Relaxed crystal structures

BaIr4Al4 (P4/nmm), relaxed in r2SCAN+rVV10:
{"group": "P4/nmm", "origin": 2, "cell": {"a": 4.162, "c": 17.817}, "sites": [["Ir", "2c", 0.25, 0.25, 0.0005], ["Al", "4f", 0.75, 0.25, 0.0865], ["Ir", "2c", 0.25, 0.25, 0.1698], ["Ir", "2c", 0.25, 0.25, 0.8281], ["Al", "4f", 0.75, 0.25, 0.2596], ["Ir", "2c", 0.25, 0.25, 0.3382], ["Ba", "2c", 0.25, 0.25, 0.5812]]}

BaRh4Al4 (P4/nmm), relaxed in r2SCAN+rVV10:
{"group": "P4/nmm", "origin": 2, "cell": {"a": 4.152, "c": 17.962}, "sites": [["Rh", "2c", 0.25, 0.25, 0.0009], ["Al", "4f", 0.75, 0.25, 0.0847], ["Rh", "2c", 0.25, 0.25, 0.1678], ["Rh", "2c", 0.25, 0.25, 0.832], ["Al", "4f", 0.75, 0.25, 0.2544], ["Rh", "2c", 0.25, 0.25, 0.3323], ["Ba", "2c", 0.25, 0.25, 0.5865]]}

BaRh3IrAl4 (P4/nmm), relaxed in r2SCAN+rVV10:
{"group": "P4/nmm", "origin": 2, "cell": {"a": 4.153, "c": 17.744}, "sites": [["Rh", "2c", 0.25, 0.25, 0.0006], ["Al", "4f", 0.75, 0.25, 0.0857], ["Rh", "2c", 0.25, 0.25, 0.1689], ["Rh", "2c", 0.25, 0.25, 0.8296], ["Al", "4f", 0.75, 0.25, 0.258], ["Ir", "2c", 0.25, 0.25, 0.3372], ["Ba", "2c", 0.25, 0.25, 0.5815]]}

BaIr4Al4 (I4/mmm), relaxed in r2SCAN+rVV10:
{"group": "I4/mmm", "cell": {"a": 4.164, "c": 35.62}, "sites": [["Ir", "2a", 0, 0, 0], ["Ir", "2b", 0, 0, 0.5], ["Al", "8g", 0, 0.5, 0.0432], ["Ir", "4e", 0, 0, 0.0847], ["Ir", "4e", 0, 0, 0.4139], ["Al", "8g", 0, 0.5, 0.1297], ["Ir", "4e", 0, 0, 0.169], ["Ba", "4e", 0, 0, 0.2905]]}

BaIr4Al5 (P4/nmm), relaxed in r2SCAN+rVV10:
{"group": "P4/nmm", "origin": 2, "cell": {"a": 4.14, "c": 21.958}, "sites": [["Al", "2a", 0.75, 0.25, 0], ["Ir", "2c", 0.25, 0.25, 0.0689], ["Ir", "2c", 0.25, 0.25, 0.9299], ["Al", "4f", 0.75, 0.25, 0.1407], ["Ir", "2c", 0.25, 0.25, 0.2097], ["Ir", "2c", 0.25, 0.25, 0.7883], ["Al", "4f", 0.75, 0.25, 0.2829], ["Ba", "2c", 0.25, 0.25, 0.5887]]}

BaIr4Al4 (P4/mmm), relaxed in r2SCAN+rVV10:
{"group": "P4/mmm", "cell": {"a": 4.186, "c": 27.195}, "sites": [["Ir", "1a", 0, 0, 0], ["Ir", "1c", 0.5, 0.5, 0], ["Al", "4i", 0, 0.5, 0.0557], ["Ir", "2g", 0, 0, 0.1107], ["Ir", "2h", 0.5, 0.5, 0.1104], ["Al", "4i", 0, 0.5, 0.1675], ["Ir", "2g", 0, 0, 0.2211], ["Ir", "2h", 0.5, 0.5, 0.2227], ["Al", "4i", 0, 0.5, 0.2801], ["Ir", "2g", 0, 0, 0.3308], ["Ba", "2h", 0.5, 0.5, 0.3836], ["Ba", "1b", 0, 0, 0.5]]}

BaOs4Al4 (P4/nmm), relaxed in r2SCAN:
{"group": "P4/nmm", "origin": 2, "cell": {"a": 4.211, "c": 17.676}, "sites": [["Os", "2c", 0.25, 0.25, 0.0003], ["Al", "4f", 0.75, 0.25, 0.0853], ["Os", "2c", 0.25, 0.25, 0.1694], ["Os", "2c", 0.25, 0.25, 0.8298], ["Al", "4f", 0.75, 0.25, 0.2565], ["Os", "2c", 0.25, 0.25, 0.3397], ["Ba", "2c", 0.25, 0.25, 0.5863]]}

BaPt4Al4 (P4/nmm), relaxed in r2SCAN:
{"group": "P4/nmm", "origin": 2, "cell": {"a": 4.406, "c": 16.882}, "sites": [["Pt", "2c", 0.25, 0.25, -0.0039], ["Al", "4f", 0.75, 0.25, 0.088], ["Pt", "2c", 0.25, 0.25, 0.166], ["Pt", "2c", 0.25, 0.25, 0.8207], ["Al", "4f", 0.75, 0.25, 0.2646], ["Pt", "2c", 0.25, 0.25, 0.3408], ["Ba", "2c", 0.25, 0.25, 0.577]]}

Ba2Ir9Al9 (P4/nmm), relaxed in r2SCAN+rVV10:
{"group": "P4/nmm", "origin": 2, "cell": {"a": 4.195, "c": 39.829}, "sites": [["Al", "2a", 0.75, 0.25, 0], ["Ir", "2c", 0.25, 0.25, 0.0377], ["Ir", "2c", 0.25, 0.25, 0.9624], ["Al", "4f", 0.75, 0.25, 0.0756], ["Ir", "2c", 0.25, 0.25, 0.1131], ["Ir", "2c", 0.25, 0.25, 0.8871], ["Al", "4f", 0.75, 0.25, 0.1513], ["Ir", "2c", 0.25, 0.25, 0.1885], ["Ir", "2c", 0.25, 0.25, 0.8117], ["Al", "4f", 0.75, 0.25, 0.2275], ["Ir", "2c", 0.25, 0.25, 0.2638], ["Ir", "2c", 0.25, 0.25, 0.735], ["Al", "4f", 0.75, 0.25, 0.3042], ["Ir", "2c", 0.25, 0.25, 0.3387], ["Ba", "2c", 0.25, 0.25, 0.6247], ["Ba", "2c", 0.25, 0.25, 0.4596]]}

BaIr5Al5 (P4/nmm), relaxed in r2SCAN+rVV10:
{"group": "P4/nmm", "origin": 2, "cell": {"a": 4.172, "c": 20.818}, "sites": [["Al", "2a", 0.75, 0.25, 0], ["Ir", "2c", 0.25, 0.25, 0.0729], ["Ir", "2c", 0.25, 0.25, 0.9279], ["Al", "4f", 0.75, 0.25, 0.1469], ["Ir", "2c", 0.25, 0.25, 0.2174], ["Ir", "2c", 0.25, 0.25, 0.7806], ["Al", "4f", 0.75, 0.25, 0.2946], ["Ir", "2c", 0.25, 0.25, 0.3614], ["Ba", "2c", 0.25, 0.25, 0.5695]]}

Ba2Ir9Al9 (P4/nmm), relaxed in r2SCAN+rVV10:
{"group": "P4/nmm", "origin": 2, "cell": {"a": 4.168, "c": 38.621}, "sites": [["Al", "2a", 0.75, 0.25, 0], ["Ir", "2c", 0.25, 0.25, 0.0393], ["Ir", "2c", 0.25, 0.25, 0.9611], ["Al", "4f", 0.75, 0.25, 0.0792], ["Ir", "2c", 0.25, 0.25, 0.1173], ["Ir", "2c", 0.25, 0.25, 0.8817], ["Al", "4f", 0.75, 0.25, 0.1589], ["Ir", "2c", 0.25, 0.25, 0.1949], ["Ba", "2c", 0.25, 0.25, 0.7678], ["Ir", "2c", 0.25, 0.25, 0.5002], ["Al", "4f", 0.75, 0.25, 0.5398], ["Ir", "2c", 0.25, 0.25, 0.5782], ["Ir", "2c", 0.25, 0.25, 0.4208], ["Al", "4f", 0.75, 0.25, 0.6196], ["Ir", "2c", 0.25, 0.25, 0.6558], ["Ba", "2c", 0.25, 0.25, 0.3071]]}

Ba2Ir9Al9 (P4/nmm), relaxed in r2SCAN:
{"group": "P4/nmm", "origin": 2, "cell": {"a": 4.178, "c": 39.247}, "sites": [["Al", "2a", 0.75, 0.25, 0], ["Ir", "2c", 0.25, 0.25, 0.0388], ["Ir", "2c", 0.25, 0.25, 0.9617], ["Al", "4f", 0.75, 0.25, 0.0781], ["Ir", "2c", 0.25, 0.25, 0.1156], ["Ir", "2c", 0.25, 0.25, 0.8833], ["Al", "4f", 0.75, 0.25, 0.1567], ["Ir", "2c", 0.25, 0.25, 0.1921], ["Ba", "2c", 0.25, 0.25, 0.7705], ["Ir", "2c", 0.25, 0.25, 0.5003], ["Al", "4f", 0.75, 0.25, 0.5393], ["Ir", "2c", 0.25, 0.25, 0.5771], ["Ir", "2c", 0.25, 0.25, 0.4219], ["Al", "4f", 0.75, 0.25, 0.6179], ["Ir", "2c", 0.25, 0.25, 0.6535], ["Ba", "2c", 0.25, 0.25, 0.3093]]}

Ba2Ir9Al9 (P4/nmm), relaxed in r2SCAN+rVV10:
{"group": "P4/nmm", "origin": 2, "cell": {"a": 4.209, "c": 81.353}, "sites": [["Ir", "2c", 0.25, 0.25, 0], ["Al", "4f", 0.75, 0.25, 0.0184], ["Al", "4f", 0.75, 0.25, 0.0552], ["Al", "4f", 0.75, 0.25, 0.092], ["Al", "4f", 0.75, 0.25, 0.1289], ["Al", "4f", 0.75, 0.25, 0.1657], ["Al", "4f", 0.75, 0.25, 0.2026], ["Al", "4f", 0.75, 0.25, 0.2396], ["Al", "4f", 0.75, 0.25, 0.2768], ["Al", "4f", 0.75, 0.25, 0.3142], ["Ir", "2c", 0.25, 0.25, 0.0368], ["Ir", "2c", 0.25, 0.25, 0.9632], ["Ir", "2c", 0.25, 0.25, 0.0736], ["Ir", "2c", 0.25, 0.25, 0.9264], ["Ir", "2c", 0.25, 0.25, 0.1105], ["Ir", "2c", 0.25, 0.25, 0.8895], ["Ir", "2c", 0.25, 0.25, 0.1473], ["Ir", "2c", 0.25, 0.25, 0.8527], ["Ir", "2c", 0.25, 0.25, 0.1841], ["Ir", "2c", 0.25, 0.25, 0.8159], ["Ir", "2c", 0.25, 0.25, 0.2209], ["Ir", "2c", 0.25, 0.25, 0.7792], ["Ir", "2c", 0.25, 0.25, 0.2577], ["Ir", "2c", 0.25, 0.25, 0.7424], ["Ir", "2c", 0.25, 0.25, 0.2945], ["Ir", "2c", 0.25, 0.25, 0.7049], ["Ir", "2c", 0.25, 0.25, 0.331], ["Ba", "2c", 0.25, 0.25, 0.6509], ["Ba", "2c", 0.25, 0.25, 0.3918], ["Ba", "2c", 0.25, 0.25, 0.5652], ["Ba", "2c", 0.25, 0.25, 0.4783]]}

Ba2Ir9Al9 (Amm2), relaxed in r2SCAN+rVV10:
{"group": "Amm2", "cell": {"a": 4.187, "b": 4.186, "c": 37.655}, "sites": [["Ba", "2b", 0.5, 0, 0.5], ["Ir", "2a", 0, 0, 0.0345], ["Al", "2b", 0.5, 0, 0.0741], ["Al", "2a", 0, 0, 0.5739], ["Ir", "2a", 0, 0, 0.1143], ["Ir", "2b", 0.5, 0, 0.6134], ["Al", "2b", 0.5, 0, 0.1575], ["Al", "2a", 0, 0, 0.655], ["Ir", "2a", 0, 0, 0.1946], ["Ir", "2b", 0.5, 0, 0.6948], ["Al", "2a", 0, 0, 0.7323], ["Ba", "2b", 0.5, 0, 0.2683], ["Ir", "2a", 0, 0, 0.8059], ["Al", "2a", 0, 0, 0.3441], ["Al", "2b", 0.5, 0, 0.844], ["Ir", "2a", 0, 0, 0.885], ["Ir", "2b", 0.5, 0, 0.3846], ["Al", "2a", 0, 0, 0.4254], ["Al", "2b", 0.5, 0, 0.9255], ["Ir", "2a", 0, 0, 0.9644]]}
